Relaxed structures from a DFT study of the gas-phase reaction Al(CH3)3 + B(OH)(OSiH3)2 → Al(OB(OSiH3)2)(CH3)2 + CH4; second reactant: a molecular model of boron's hydroxyl, surface modeled: silica

They can include metastable forms and fragments. Learned potentials proposed many of the starting structures.

The reactants' complex (1 Al, 1 B, 3 C, 16 H, 3 O and 2 Si atoms, singlet), relaxed in ωB97X-D3(BJ):
26
pbc="F F F"
Al 1.306 -0.704 0.681
C 1.807 0.499 2.159
H 2.87 0.349 2.419
H 1.235 0.35 3.09
H 1.708 1.563 1.877
C 2.448 -0.493 -0.933
H 2.162 -1.069 -1.831
H 3.413 -0.932 -0.618
H 2.699 0.539 -1.238
C 0.772 -2.568 1.026
H 1.671 -3.204 1.126
H 0.188 -2.993 0.189
H 0.182 -2.716 1.947
O -0.008 0.744 -2.075
H 0.869 0.37 -1.887
B -0.865 0.669 -1.038
O -2.133 1.152 -1.123
Si -2.885 1.893 -2.414
H -4.256 2.212 -1.956
H -2.157 3.132 -2.772
H -2.927 0.964 -3.568
O -0.507 0.091 0.194
Si -1.679 0.051 1.438
H -2.052 1.441 1.771
H -2.837 -0.732 0.961
H -1.025 -0.611 2.576
